Relaxed structures from a DFT study of NEt3 adsorbed on amorphous SiO2 with 4.1 OH per nm²

They can include metastable forms and reference structures, such as a clean host or a free molecule. Learned potentials proposed many of the starting structures, and made any amorphous part.

A slab (C6H27NO60Si29), relaxed in r2SCAN+rVV10 with the first 34 atoms held:
123
Lattice="12.0481 0 0 -0.1842 12.0409 0 0 0 32" pbc="T T F"
H 6.495 8.504 5
H 1.397 2.37 5.221
H 5.891 4.253 5.189
H 11.44 11.547 5.236
O 0.269 11.591 5.618
O 0.771 2.226 5.933
O 8.161 3.645 6.092
H 10.633 4.226 6.212
Si 6.606 3.958 6.436
Si 6.571 8.685 6.449
Si 0.771 0.764 6.654
O 7.192 10.182 6.744
H 2.94 4.14 6.884
Si 9.444 3.98 7.027
O 5.941 2.668 7.147
O 7.549 7.546 7.092
O 5.076 8.57 7.086
O 2.237 0.405 7.21
O 6.488 5.182 7.481
O 9.145 0.083 7.704
O 11.695 0.874 7.784
O 9.067 5.368 7.81
O 3.884 10.753 7.875
O 9.703 2.679 7.951
Si 7.654 6.183 7.968
Si 7.948 10.878 8
Si 3.326 0.06 8.346
Si 10.2 1.178 8.301
Si 4.285 9.267 8.312
O 8.806 9.659 8.647
O 2.967 8.441 8.835
O 6.863 11.426 9.101
O 5.329 9.28 9.562
O 2.308 11.819 9.685
Si 3.018 4.297 8.329
O 3.032 5.893 8.455
O 4.473 1.161 8.661
Si 5.367 2.512 8.668
O 4.381 3.739 8.992
O 1.801 3.606 9.15
O 7.311 6.421 9.532
Si 2.859 7.019 9.569
O 6.534 2.62 9.803
O 10.354 1.099 9.903
Si 9.188 9.463 10.214
O 1.413 6.787 10.263
O 10.675 9.99 10.487
O 11.726 3.278 10.555
O 4.137 7.032 10.581
Si 1.293 3.32 10.663
O 8.993 7.951 10.709
Si 7.107 11.492 10.705
O 9.044 3.177 10.796
Si 10.454 2.36 10.924
Si 4.966 8.401 10.913
O 7.977 0.859 11.023
Si 7.609 2.429 11.007
Si 7.653 7.068 10.968
Si 1.998 0.284 11.133
O 8.169 10.352 11.108
O 1.948 1.92 11.204
O 0.318 11.795 11.354
O 6.408 7.991 11.5
O 1.685 4.58 11.641
Si 1.157 6.132 11.729
O 5.866 11.346 11.735
Si 11.431 10.566 11.789
O 3.977 9.266 11.852
O 7.934 6.017 12.151
O 11.697 6.204 12.294
O 0.265 9.325 12.323
O 2.739 11.623 12.272
O 10.743 1.815 12.414
O 7.104 2.739 12.512
O 1.972 7.159 12.713
O 10.371 11.196 12.87
Si 3.358 10.277 12.954
Si 1.163 8.442 13.35
H 7.951 10.301 13.398
Si 5.944 11.285 13.387
Si 10.296 0.671 13.456
H 2.637 2.691 13.621
Si 8.297 6.388 13.712
O 9.701 7.219 13.688
O 8.743 0.934 13.783
Si 11.184 6.568 13.838
Si 7.386 1.853 13.872
H 0.906 2.94 13.874
O 2.28 9.484 13.882
O 7.105 10.245 13.859
O 4.549 10.704 13.942
O 6.229 0.729 13.987
H 6.978 8.156 14.17
C 1.866 2.823 14.379
O 7.121 7.233 14.419
O 0.138 7.772 14.405
H 2.418 4.898 14.545
O 8.551 5.024 14.56
O 11.22 0.854 14.785
H 9.525 4.927 14.764
O 11.169 5.293 14.773
H 1.831 1.914 14.977
H 7.715 3.687 15.036
O 7.336 2.786 15.165
C 2.211 4.047 15.199
H 11.312 0.077 15.341
H 0.232 4.819 15.459
H 3.104 3.868 15.802
N 1.109 4.491 16.103
H 1.847 6.429 16.094
H 0.234 2.622 16.285
C 1.492 5.726 16.849
C 0.591 3.394 16.966
H 10.725 4.341 17.266
H 0.57 6.144 17.253
H 1.423 2.981 17.543
H 3.469 5.135 17.548
C 11.498 3.846 17.856
C 2.529 5.526 17.936
H 11.052 2.972 18.329
H 2.746 6.493 18.392
H 11.823 4.523 18.647
H 2.176 4.862 18.725

A slab (C6H27NO60Si29), relaxed in r2SCAN+rVV10 with the first 34 atoms held:
123
Lattice="12.0481 0 0 -0.1842 12.0409 0 0 0 32" pbc="T T F"
H 6.495 8.504 5
H 1.397 2.37 5.221
H 5.891 4.253 5.189
H 11.44 11.547 5.236
O 0.269 11.591 5.618
O 0.771 2.226 5.933
O 8.161 3.645 6.092
H 10.633 4.226 6.212
Si 6.606 3.958 6.436
Si 6.571 8.685 6.449
Si 0.771 0.764 6.654
O 7.192 10.182 6.744
H 2.94 4.14 6.884
Si 9.444 3.98 7.027
O 5.941 2.668 7.147
O 7.549 7.546 7.092
O 5.076 8.57 7.086
O 2.237 0.405 7.21
O 6.488 5.182 7.481
O 9.145 0.083 7.704
O 11.695 0.874 7.784
O 9.067 5.368 7.81
O 3.884 10.753 7.875
O 9.703 2.679 7.951
Si 7.654 6.183 7.968
Si 7.948 10.878 8
Si 3.326 0.06 8.346
Si 10.2 1.178 8.301
Si 4.285 9.267 8.312
O 8.806 9.659 8.647
O 2.967 8.441 8.835
O 6.863 11.426 9.101
O 5.329 9.28 9.562
O 2.308 11.819 9.685
Si 3.015 4.295 8.331
O 3.014 5.89 8.468
O 4.473 1.163 8.662
Si 5.368 2.514 8.669
O 4.383 3.743 8.99
O 1.803 3.591 9.152
O 7.311 6.42 9.532
Si 2.852 7.022 9.577
O 6.535 2.623 9.806
O 10.358 1.098 9.902
Si 9.193 9.46 10.211
O 1.412 6.798 10.286
O 10.686 9.979 10.465
O 11.732 3.275 10.568
O 4.137 7.033 10.582
Si 1.299 3.318 10.669
O 8.995 7.95 10.708
Si 7.112 11.49 10.704
O 9.05 3.174 10.8
Si 10.459 2.355 10.928
Si 4.967 8.402 10.914
O 7.983 0.858 11.017
Si 7.613 2.428 11.007
Si 7.654 7.068 10.967
Si 2.004 0.287 11.135
O 8.179 10.354 11.106
O 1.954 1.921 11.219
O 0.322 11.796 11.348
O 6.411 7.993 11.499
O 1.697 4.58 11.639
O 5.875 11.346 11.739
Si 1.167 6.128 11.75
Si 11.446 10.552 11.764
O 3.981 9.268 11.854
O 7.934 6.017 12.151
O 11.711 6.184 12.334
O 0.295 9.318 12.288
O 2.746 11.627 12.272
O 10.745 1.797 12.415
O 7.114 2.731 12.515
O 1.98 7.156 12.735
O 10.376 11.165 12.846
Si 3.365 10.282 12.955
Si 1.174 8.45 13.344
Si 10.299 0.635 13.439
H 7.951 10.284 13.39
Si 5.952 11.283 13.391
Si 8.301 6.393 13.709
O 9.701 7.229 13.68
O 8.751 0.911 13.773
H 2.657 2.917 13.801
Si 7.404 1.843 13.872
H 0.913 3.161 13.913
Si 11.187 6.588 13.864
O 2.282 9.498 13.883
O 7.109 10.237 13.859
O 4.555 10.707 13.944
O 6.241 0.725 13.995
H 6.98 8.161 14.172
O 7.123 7.236 14.417
O 0.125 7.817 14.398
C 1.812 2.93 14.488
O 8.563 5.032 14.56
O 11.217 0.777 14.778
H 9.536 4.962 14.787
O 11.164 5.351 14.845
H 1.704 1.931 14.907
H 7.746 3.682 15.028
H 2.38 4.915 15.067
O 7.383 2.776 15.166
H 11.244 11.994 15.222
C 2.069 3.986 15.544
H 0.119 4.824 15.678
H 11.986 2.494 16.016
H 2.864 3.678 16.23
H 1.395 7.018 16.222
N 0.863 4.324 16.363
H 2.953 6.305 16.69
C 0.176 3.106 16.881
C 1.936 6.511 17.021
H 10.317 4.103 17.062
H 0.892 2.559 17.504
C 1.199 5.266 17.469
C 10.944 3.416 17.634
H 10.383 2.489 17.759
H 0.251 5.548 17.925
H 2.001 7.197 17.866
H 1.778 4.704 18.209
H 11.117 3.837 18.624

A slab (C6H27NO60Si29), relaxed in r2SCAN+rVV10 with the first 34 atoms held:
123
Lattice="12.0481 0 0 -0.1842 12.0409 0 0 0 32" pbc="T T F"
H 6.495 8.504 5
H 1.397 2.37 5.221
H 5.891 4.253 5.189
H 11.44 11.547 5.236
O 0.269 11.591 5.618
O 0.771 2.226 5.933
O 8.161 3.645 6.092
H 10.633 4.226 6.212
Si 6.606 3.958 6.436
Si 6.571 8.685 6.449
Si 0.771 0.764 6.654
O 7.192 10.182 6.744
H 2.94 4.14 6.884
Si 9.444 3.98 7.027
O 5.941 2.668 7.147
O 7.549 7.546 7.092
O 5.076 8.57 7.086
O 2.237 0.405 7.21
O 6.488 5.182 7.481
O 9.145 0.083 7.704
O 11.695 0.874 7.784
O 9.067 5.368 7.81
O 3.884 10.753 7.875
O 9.703 2.679 7.951
Si 7.654 6.183 7.968
Si 7.948 10.878 8
Si 3.326 0.06 8.346
Si 10.2 1.178 8.301
Si 4.285 9.267 8.312
O 8.806 9.659 8.647
O 2.967 8.441 8.835
O 6.863 11.426 9.101
O 5.329 9.28 9.562
O 2.308 11.819 9.685
Si 3.016 4.298 8.33
O 3.024 5.893 8.463
O 4.473 1.162 8.662
Si 5.367 2.513 8.669
O 4.38 3.74 8.991
O 1.799 3.604 9.151
O 7.313 6.422 9.533
Si 2.856 7.021 9.575
O 6.535 2.623 9.805
O 10.358 1.1 9.903
Si 9.192 9.462 10.212
O 1.415 6.793 10.279
O 10.683 9.988 10.466
O 11.73 3.277 10.568
O 4.138 7.034 10.583
Si 1.298 3.323 10.667
O 8.997 7.952 10.71
Si 7.111 11.492 10.705
O 9.049 3.175 10.8
Si 10.458 2.357 10.929
Si 4.969 8.402 10.914
O 7.982 0.859 11.016
Si 7.612 2.429 11.007
Si 7.657 7.068 10.969
Si 2.003 0.29 11.132
O 8.176 10.354 11.107
O 1.956 1.924 11.208
O 0.32 11.804 11.348
O 6.411 7.99 11.501
O 1.695 4.581 11.644
Si 1.166 6.131 11.746
O 5.873 11.348 11.739
Si 11.444 10.561 11.765
O 3.982 9.27 11.853
O 7.941 6.014 12.149
O 11.709 6.193 12.324
O 0.294 9.326 12.282
O 2.745 11.631 12.27
O 10.744 1.801 12.417
O 7.108 2.732 12.514
O 1.979 7.161 12.729
O 10.376 11.173 12.851
Si 3.364 10.285 12.952
Si 1.172 8.457 13.337
Si 10.294 0.643 13.444
H 7.947 10.281 13.39
Si 5.95 11.283 13.391
H 2.625 2.705 13.673
Si 8.313 6.373 13.709
O 9.707 7.218 13.689
O 8.744 0.913 13.77
Si 7.396 1.845 13.871
H 0.896 3.011 13.854
Si 11.197 6.585 13.863
O 2.28 9.501 13.879
O 7.107 10.238 13.861
O 4.553 10.708 13.943
O 6.234 0.727 13.994
H 6.975 8.121 14.183
C 1.817 2.794 14.398
O 7.129 7.199 14.428
O 0.126 7.824 14.393
O 8.59 5.005 14.545
O 11.207 0.795 14.785
H 2.461 4.8 14.796
H 9.56 4.938 14.777
O 11.204 5.342 14.837
H 1.703 1.832 14.895
H 7.753 3.673 15.033
O 7.368 2.775 15.166
H 11.189 12.023 15.266
C 2.163 3.913 15.356
H 0.246 4.825 15.59
H 1.734 6.979 15.916
H -0.004 2.54 16.043
H 2.999 3.633 16.006
N 1.028 4.336 16.234
H 3.26 6.182 16.352
C 2.278 6.478 16.716
C 0.338 3.17 16.86
H 10.546 4.255 17.166
C 1.476 5.316 17.267
H 1.084 2.613 17.437
H 2.429 7.202 17.517
C 11.196 3.57 17.712
H 0.572 5.689 17.744
H 10.617 2.675 17.94
H 2.05 4.757 18.013
H 11.482 4.03 18.658

A slab (C6H27NO60Si29), relaxed in r2SCAN+rVV10 with the first 34 atoms held:
123
Lattice="12.0481 0 0 -0.1842 12.0409 0 0 0 32" pbc="T T F"
H 6.495 8.504 5
H 1.397 2.37 5.221
H 5.891 4.253 5.189
H 11.44 11.547 5.236
O 0.269 11.591 5.618
O 0.771 2.226 5.933
O 8.161 3.645 6.092
H 10.633 4.226 6.212
Si 6.606 3.958 6.436
Si 6.571 8.685 6.449
Si 0.771 0.764 6.654
O 7.192 10.182 6.744
H 2.94 4.14 6.884
Si 9.444 3.98 7.027
O 5.941 2.668 7.147
O 7.549 7.546 7.092
O 5.076 8.57 7.086
O 2.237 0.405 7.21
O 6.488 5.182 7.481
O 9.145 0.083 7.704
O 11.695 0.874 7.784
O 9.067 5.368 7.81
O 3.884 10.753 7.875
O 9.703 2.679 7.951
Si 7.654 6.183 7.968
Si 7.948 10.878 8
Si 3.326 0.06 8.346
Si 10.2 1.178 8.301
Si 4.285 9.267 8.312
O 8.806 9.659 8.647
O 2.967 8.441 8.835
O 6.863 11.426 9.101
O 5.329 9.28 9.562
O 2.308 11.819 9.685
Si 3.026 4.296 8.331
O 3.029 5.891 8.461
O 4.467 1.164 8.658
Si 5.369 2.508 8.663
O 4.393 3.744 8.996
O 1.82 3.597 9.161
O 7.317 6.419 9.533
Si 2.849 7.021 9.571
O 6.545 2.594 9.78
O 10.362 1.097 9.901
Si 9.188 9.467 10.22
O 1.402 6.779 10.264
O 11.735 3.281 10.537
O 10.662 10.013 10.528
O 4.129 7.035 10.582
O 9.046 3.181 10.749
Si 1.298 3.317 10.671
O 9.004 7.95 10.708
Si 7.108 11.491 10.704
Si 10.456 2.371 10.907
Si 4.972 8.4 10.913
O 7.995 0.848 11.037
Si 7.623 2.419 10.982
Si 7.667 7.064 10.969
Si 2.002 0.283 11.14
O 8.151 10.336 11.106
O 1.959 1.923 11.227
O 0.322 11.802 11.377
O 6.41 7.973 11.498
O 1.686 4.581 11.65
Si 1.155 6.133 11.739
O 5.855 11.348 11.717
Si 11.397 10.611 11.838
O 3.994 9.26 11.867
H 4.432 4.563 11.95
O 7.957 6.01 12.148
O 11.702 6.166 12.341
O 2.755 11.621 12.268
O 10.722 1.856 12.403
O 0.204 9.362 12.409
O 7.096 2.763 12.459
O 1.954 7.195 12.695
O 10.329 11.281 12.887
H 5.818 4.734 13.007
C 4.733 4.81 12.968
Si 3.375 10.28 12.96
H 4.435 5.841 13.157
Si 1.153 8.465 13.376
Si 5.958 11.313 13.368
Si 10.281 0.752 13.498
H 8.006 10.398 13.473
H 4.25 2.806 13.582
Si 8.28 6.338 13.731
O 9.697 7.157 13.748
O 6.24 0.767 13.926
O 8.759 1.111 13.891
Si 7.348 1.965 13.891
C 4.08 3.83 13.918
Si 11.196 6.574 13.865
O 2.295 9.489 13.886
O 7.127 10.291 13.857
O 4.57 10.722 13.94
H 3.001 3.986 13.984
H 7.037 8.192 14.13
O 7.113 7.26 14.378
O 0.157 7.742 14.431
O 8.513 5.008 14.583
O 11.252 0.813 14.793
H 7.886 4.206 14.791
O 11.259 5.294 14.849
H 3.027 6.166 14.926
H 3.244 1.409 14.987
H 10.365 4.922 14.978
O 7.123 2.993 15.062
H 5.532 5.788 15.179
H 5.638 3.488 15.254
N 4.638 3.897 15.313
H 11.139 1.559 15.386
H 4.789 1.178 15.812
C 4.806 5.298 15.824
C 3.79 1.598 15.911
C 3.523 6.101 15.895
H 3.774 7.119 16.197
C 3.839 3.068 16.268
H 2.837 3.497 16.307
H 2.811 5.709 16.621
H 3.271 1.067 16.709
H 5.268 5.197 16.808
H 4.307 3.207 17.244

A slab (C6H27NO60Si29), relaxed in r2SCAN+rVV10 with the first 34 atoms held:
123
Lattice="12.0481 0 0 -0.1842 12.0409 0 0 0 32" pbc="T T F"
H 6.495 8.504 5
H 1.397 2.37 5.221
H 5.891 4.253 5.189
H 11.44 11.547 5.236
O 0.269 11.591 5.618
O 0.771 2.226 5.933
O 8.161 3.645 6.092
H 10.633 4.226 6.212
Si 6.606 3.958 6.436
Si 6.571 8.685 6.449
Si 0.771 0.764 6.654
O 7.192 10.182 6.744
H 2.94 4.14 6.884
Si 9.444 3.98 7.027
O 5.941 2.668 7.147
O 7.549 7.546 7.092
O 5.076 8.57 7.086
O 2.237 0.405 7.21
O 6.488 5.182 7.481
O 9.145 0.083 7.704
O 11.695 0.874 7.784
O 9.067 5.368 7.81
O 3.884 10.753 7.875
O 9.703 2.679 7.951
Si 7.654 6.183 7.968
Si 7.948 10.878 8
Si 3.326 0.06 8.346
Si 10.2 1.178 8.301
Si 4.285 9.267 8.312
O 8.806 9.659 8.647
O 2.967 8.441 8.835
O 6.863 11.426 9.101
O 5.329 9.28 9.562
O 2.308 11.819 9.685
Si 3.019 4.296 8.329
O 3.032 5.892 8.455
O 4.473 1.161 8.661
Si 5.368 2.512 8.668
O 4.382 3.739 8.992
O 1.802 3.603 9.15
O 7.311 6.42 9.532
Si 2.859 7.019 9.569
O 6.534 2.619 9.804
O 10.354 1.098 9.903
Si 9.188 9.462 10.214
O 1.413 6.787 10.262
O 10.676 9.988 10.487
O 11.726 3.277 10.555
O 4.137 7.031 10.58
Si 1.293 3.319 10.663
O 8.993 7.951 10.709
Si 7.107 11.491 10.705
O 9.044 3.176 10.796
Si 10.454 2.36 10.924
Si 4.966 8.401 10.913
O 7.977 0.858 11.025
Si 7.609 2.429 11.008
Si 7.653 7.068 10.968
Si 1.998 0.283 11.134
O 8.17 10.352 11.107
O 1.947 1.919 11.206
O 0.318 11.792 11.354
O 6.408 7.991 11.5
O 1.685 4.579 11.64
Si 1.158 6.131 11.728
O 5.865 11.345 11.735
Si 11.431 10.563 11.789
O 3.977 9.265 11.852
O 7.933 6.018 12.152
O 11.697 6.203 12.293
O 0.262 9.322 12.328
O 2.739 11.622 12.272
O 10.743 1.814 12.414
O 7.105 2.739 12.512
O 1.972 7.158 12.713
O 10.37 11.194 12.87
Si 3.358 10.276 12.955
Si 1.164 8.439 13.351
H 7.951 10.299 13.397
Si 5.944 11.284 13.387
Si 10.297 0.669 13.457
H 2.656 2.718 13.637
Si 8.297 6.389 13.712
O 9.701 7.219 13.688
O 8.746 0.94 13.787
Si 11.184 6.565 13.837
Si 7.386 1.855 13.873
H 0.921 2.95 13.872
O 2.279 9.483 13.882
O 7.105 10.244 13.858
O 4.549 10.704 13.942
O 6.231 0.728 13.986
H 6.979 8.16 14.17
C 1.875 2.833 14.388
O 7.122 7.237 14.418
O 0.14 7.766 14.407
H 2.411 4.908 14.593
O 8.548 5.026 14.562
O 11.222 0.845 14.786
H 9.523 4.927 14.762
O 11.164 5.287 14.768
H 1.84 1.914 14.972
H 7.711 3.688 15.037
O 7.332 2.787 15.166
C 2.199 4.046 15.231
H 11.362 0.05 15.303
H 0.213 4.803 15.467
H 3.083 3.864 15.847
N 1.078 4.47 16.122
H 1.799 6.414 16.154
H 0.211 2.592 16.261
C 1.438 5.697 16.893
C 0.551 3.356 16.959
H 10.675 4.288 17.238
H 0.505 6.1 17.286
H 1.375 2.94 17.545
H 3.409 5.115 17.617
C 11.439 3.787 17.834
C 2.457 5.489 17.995
H 10.987 2.902 18.283
H 2.653 6.449 18.473
H 11.744 4.451 18.643
H 2.097 4.805 18.764

A slab (C6H27NO60Si29), relaxed in r2SCAN+rVV10 with the first 34 atoms held:
123
Lattice="12.0481 0 0 -0.1842 12.0409 0 0 0 32" pbc="T T F"
H 6.495 8.504 5
H 1.397 2.37 5.221
H 5.891 4.253 5.189
H 11.44 11.547 5.236
O 0.269 11.591 5.618
O 0.771 2.226 5.933
O 8.161 3.645 6.092
H 10.633 4.226 6.212
Si 6.606 3.958 6.436
Si 6.571 8.685 6.449
Si 0.771 0.764 6.654
O 7.192 10.182 6.744
H 2.94 4.14 6.884
Si 9.444 3.98 7.027
O 5.941 2.668 7.147
O 7.549 7.546 7.092
O 5.076 8.57 7.086
O 2.237 0.405 7.21
O 6.488 5.182 7.481
O 9.145 0.083 7.704
O 11.695 0.874 7.784
O 9.067 5.368 7.81
O 3.884 10.753 7.875
O 9.703 2.679 7.951
Si 7.654 6.183 7.968
Si 7.948 10.878 8
Si 3.326 0.06 8.346
Si 10.2 1.178 8.301
Si 4.285 9.267 8.312
O 8.806 9.659 8.647
O 2.967 8.441 8.835
O 6.863 11.426 9.101
O 5.329 9.28 9.562
O 2.308 11.819 9.685
Si 3.021 4.294 8.33
O 3.032 5.889 8.455
O 4.473 1.162 8.662
Si 5.37 2.511 8.669
O 4.387 3.74 8.992
O 1.811 3.593 9.157
O 7.315 6.419 9.533
Si 2.857 7.017 9.567
O 6.539 2.616 9.802
O 10.359 1.099 9.903
Si 9.191 9.46 10.211
O 1.408 6.78 10.254
O 10.682 9.985 10.466
O 11.734 3.275 10.564
O 4.135 7.031 10.579
Si 1.301 3.319 10.672
O 8.998 7.95 10.71
Si 7.11 11.49 10.705
O 9.049 3.175 10.798
Si 10.459 2.359 10.927
Si 4.969 8.398 10.912
O 7.984 0.856 11.024
Si 7.614 2.427 11.007
Si 7.66 7.064 10.97
Si 2.001 0.285 11.135
O 8.172 10.349 11.105
O 1.951 1.921 11.232
O 0.319 11.794 11.355
O 6.411 7.983 11.5
O 1.697 4.583 11.642
Si 1.161 6.135 11.727
O 5.87 11.348 11.736
Si 11.431 10.56 11.772
O 3.987 9.266 11.855
O 7.95 6.013 12.15
O 11.71 6.191 12.314
O 0.262 9.326 12.319
O 2.746 11.624 12.269
O 10.743 1.805 12.416
O 7.104 2.736 12.51
O 1.978 7.18 12.689
O 10.349 11.18 12.838
Si 3.365 10.277 12.953
Si 1.166 8.449 13.345
Si 10.284 0.647 13.438
H 7.943 10.278 13.374
Si 5.948 11.285 13.388
Si 8.325 6.365 13.713
O 9.721 7.206 13.701
O 8.744 0.939 13.787
Si 7.384 1.856 13.873
Si 11.208 6.56 13.865
O 2.28 9.495 13.877
O 7.109 10.245 13.857
O 4.551 10.709 13.943
O 6.229 0.73 13.988
H 1.995 3.799 14.009
H 2.943 1.555 14.235
H 6.985 8.114 14.187
H 0.698 2.648 14.28
O 7.139 7.192 14.431
O 0.154 7.778 14.407
O 8.593 4.992 14.542
C 1.574 3.108 14.736
O 11.223 0.783 14.764
H 9.567 4.917 14.767
O 11.204 5.296 14.808
H 2.403 6.115 14.878
H 7.733 3.681 15.039
H 3.658 4.878 15.031
C 2.592 2.06 15.137
O 7.33 2.789 15.165
H 11.197 12.013 15.251
H 0.29 4.61 15.393
H 3.469 2.49 15.623
C 2.985 5.53 15.588
H 2.167 1.298 15.79
N 1.048 3.944 15.862
H 11.629 2.529 16.241
H 3.603 6.223 16.16
C 2.089 4.77 16.542
C 0.264 3.131 16.839
H 2.669 4.107 17.19
H 1.547 5.469 17.178
H 0.955 2.456 17.349
H 10.961 4.746 17.306
C 11.54 3.983 17.828
H 10.846 3.343 18.372
H 0.137 4.465 18.562

A slab (C6H27NO60Si29), relaxed in r2SCAN+rVV10 with the first 34 atoms held:
123
Lattice="12.0481 0 0 -0.1842 12.0409 0 0 0 32" pbc="T T F"
H 6.495 8.504 5
H 1.397 2.37 5.221
H 5.891 4.253 5.189
H 11.44 11.547 5.236
O 0.269 11.591 5.618
O 0.771 2.226 5.933
O 8.161 3.645 6.092
H 10.633 4.226 6.212
Si 6.606 3.958 6.436
Si 6.571 8.685 6.449
Si 0.771 0.764 6.654
O 7.192 10.182 6.744
H 2.94 4.14 6.884
Si 9.444 3.98 7.027
O 5.941 2.668 7.147
O 7.549 7.546 7.092
O 5.076 8.57 7.086
O 2.237 0.405 7.21
O 6.488 5.182 7.481
O 9.145 0.083 7.704
O 11.695 0.874 7.784
O 9.067 5.368 7.81
O 3.884 10.753 7.875
O 9.703 2.679 7.951
Si 7.654 6.183 7.968
Si 7.948 10.878 8
Si 3.326 0.06 8.346
Si 10.2 1.178 8.301
Si 4.285 9.267 8.312
O 8.806 9.659 8.647
O 2.967 8.441 8.835
O 6.863 11.426 9.101
O 5.329 9.28 9.562
O 2.308 11.819 9.685
Si 3.017 4.298 8.33
O 3.027 5.894 8.462
O 4.473 1.161 8.662
Si 5.367 2.513 8.669
O 4.38 3.74 8.991
O 1.799 3.607 9.152
O 7.313 6.422 9.532
Si 2.856 7.021 9.575
O 6.535 2.623 9.804
O 10.357 1.099 9.903
Si 9.192 9.463 10.212
O 1.415 6.792 10.278
O 10.682 9.989 10.467
O 11.73 3.276 10.567
O 4.137 7.035 10.584
Si 1.297 3.324 10.668
O 8.997 7.952 10.711
Si 7.111 11.492 10.705
O 9.049 3.176 10.8
Si 10.458 2.357 10.929
Si 4.968 8.403 10.915
O 7.981 0.86 11.017
Si 7.612 2.429 11.007
Si 7.657 7.068 10.969
Si 2.003 0.291 11.132
O 8.175 10.354 11.107
O 1.958 1.925 11.207
O 0.319 11.807 11.346
O 6.411 7.99 11.501
O 1.693 4.581 11.646
Si 1.165 6.132 11.745
O 5.873 11.348 11.738
Si 11.444 10.564 11.765
O 3.982 9.271 11.853
O 7.94 6.014 12.148
O 11.707 6.196 12.323
O 0.297 9.33 12.28
O 2.744 11.631 12.27
O 10.744 1.803 12.417
O 7.108 2.733 12.513
O 1.978 7.162 12.728
O 10.378 11.175 12.852
Si 3.364 10.286 12.953
Si 1.171 8.459 13.336
Si 10.295 0.645 13.444
H 7.946 10.28 13.388
Si 5.95 11.284 13.391
H 2.627 2.723 13.684
Si 8.311 6.373 13.709
O 9.704 7.22 13.689
O 8.745 0.915 13.77
Si 7.396 1.846 13.871
H 0.896 3.023 13.864
Si 11.195 6.589 13.862
O 2.281 9.501 13.88
O 7.106 10.239 13.861
O 4.552 10.709 13.943
O 6.234 0.727 13.994
H 6.972 8.121 14.183
C 1.818 2.808 14.409
O 7.126 7.199 14.428
O 0.123 7.828 14.39
O 8.589 5.006 14.545
O 11.207 0.799 14.785
H 2.457 4.814 14.809
H 9.559 4.94 14.777
O 11.203 5.347 14.837
H 1.708 1.845 14.904
H 7.751 3.674 15.034
O 7.367 2.776 15.166
H 11.195 12.027 15.265
C 2.161 3.927 15.368
H 0.242 4.834 15.596
H 1.714 6.998 15.935
H -0.004 2.547 16.049
H 2.996 3.648 16.02
N 1.022 4.347 16.243
H 3.245 6.204 16.36
C 2.263 6.494 16.73
C 0.332 3.179 16.868
H 10.536 4.259 17.163
C 1.466 5.327 17.278
H 1.078 2.626 17.449
H 2.416 7.215 17.534
C 11.186 3.577 17.713
H 0.56 5.696 17.755
H 10.608 2.68 17.939
H 2.043 4.77 18.023
H 11.465 4.039 18.66

A slab (C6H27NO60Si29), relaxed in r2SCAN+rVV10 with the first 34 atoms held:
123
Lattice="12.0481 0 0 -0.1842 12.0409 0 0 0 32" pbc="T T F"
H 6.495 8.504 5
H 1.397 2.37 5.221
H 5.891 4.253 5.189
H 11.44 11.547 5.236
O 0.269 11.591 5.618
O 0.771 2.226 5.933
O 8.161 3.645 6.092
H 10.633 4.226 6.212
Si 6.606 3.958 6.436
Si 6.571 8.685 6.449
Si 0.771 0.764 6.654
O 7.192 10.182 6.744
H 2.94 4.14 6.884
Si 9.444 3.98 7.027
O 5.941 2.668 7.147
O 7.549 7.546 7.092
O 5.076 8.57 7.086
O 2.237 0.405 7.21
O 6.488 5.182 7.481
O 9.145 0.083 7.704
O 11.695 0.874 7.784
O 9.067 5.368 7.81
O 3.884 10.753 7.875
O 9.703 2.679 7.951
Si 7.654 6.183 7.968
Si 7.948 10.878 8
Si 3.326 0.06 8.346
Si 10.2 1.178 8.301
Si 4.285 9.267 8.312
O 8.806 9.659 8.647
O 2.967 8.441 8.835
O 6.863 11.426 9.101
O 5.329 9.28 9.562
O 2.308 11.819 9.685
Si 3.017 4.294 8.329
O 3.018 5.891 8.453
O 4.472 1.164 8.66
Si 5.368 2.515 8.67
O 4.385 3.747 8.987
O 1.809 3.597 9.158
O 7.324 6.417 9.539
Si 2.854 7.017 9.566
O 6.529 2.628 9.809
O 10.351 1.094 9.902
Si 9.198 9.474 10.214
O 1.408 6.778 10.268
O 11.728 3.275 10.546
O 10.688 9.986 10.494
O 4.134 7.027 10.575
Si 1.295 3.306 10.668
O 9.001 7.961 10.717
Si 7.108 11.495 10.703
O 9.044 3.182 10.776
Si 10.452 2.358 10.92
Si 4.96 8.4 10.909
O 7.965 0.865 11.029
Si 7.611 2.438 11.01
Si 7.656 7.084 10.967
Si 2.01 0.278 11.142
O 8.177 10.36 11.102
O 1.948 1.912 11.218
O 0.337 11.774 11.368
O 6.405 7.996 11.492
O 1.686 4.567 11.651
Si 1.179 6.117 11.735
O 5.862 11.331 11.722
O 3.968 9.255 11.848
Si 11.418 10.576 11.811
O 7.942 6.062 12.182
O 11.712 6.138 12.338
O 2.765 11.619 12.27
O 10.727 1.834 12.41
O 0.216 9.313 12.377
O 7.13 2.76 12.522
O 1.96 7.171 12.707
O 10.348 11.225 12.854
Si 3.372 10.274 12.956
Si 1.171 8.451 13.364
H 8.002 10.412 13.415
Si 5.951 11.288 13.373
Si 10.325 0.701 13.496
Si 8.239 6.477 13.738
O 8.743 0.926 13.788
Si 11.201 6.593 13.829
O 9.713 7.19 13.771
O 7.144 10.275 13.839
Si 7.397 1.847 13.869
O 2.287 9.489 13.882
O 4.577 10.674 13.937
O 6.225 0.734 13.957
H 7.032 8.364 14.109
O 7.13 7.437 14.38
O 0.159 7.74 14.427
O 8.335 5.136 14.657
O 11.232 0.89 14.79
H 11.772 4.595 14.767
O 11.115 5.294 14.817
H 9.247 4.932 14.922
H 7.544 3.697 15.067
O 7.339 2.749 15.185
H 10.712 9.842 15.383
H 11.016 0.276 15.612
H 9.069 10.424 15.578
H 0.936 11.156 15.86
C 9.971 10.143 16.127
H 9.228 8.16 16.457
H 0.577 9.541 16.491
C 0.766 10.578 16.77
N 10.458 11.377 16.779
H 8.494 12.02 16.918
H 10.184 1.999 16.998
C 9.661 8.97 17.046
H 1.686 10.597 17.356
C 9.573 0.002 17.546
H 10.558 8.586 17.534
C 11.676 11.175 17.579
H 8.935 9.235 17.816
H 0.115 0.114 17.949
C 9.895 1.446 17.893
H 9.007 1.921 18.31
H 11.457 10.554 18.46
H 9.16 11.476 18.46
H 10.692 1.531 18.631
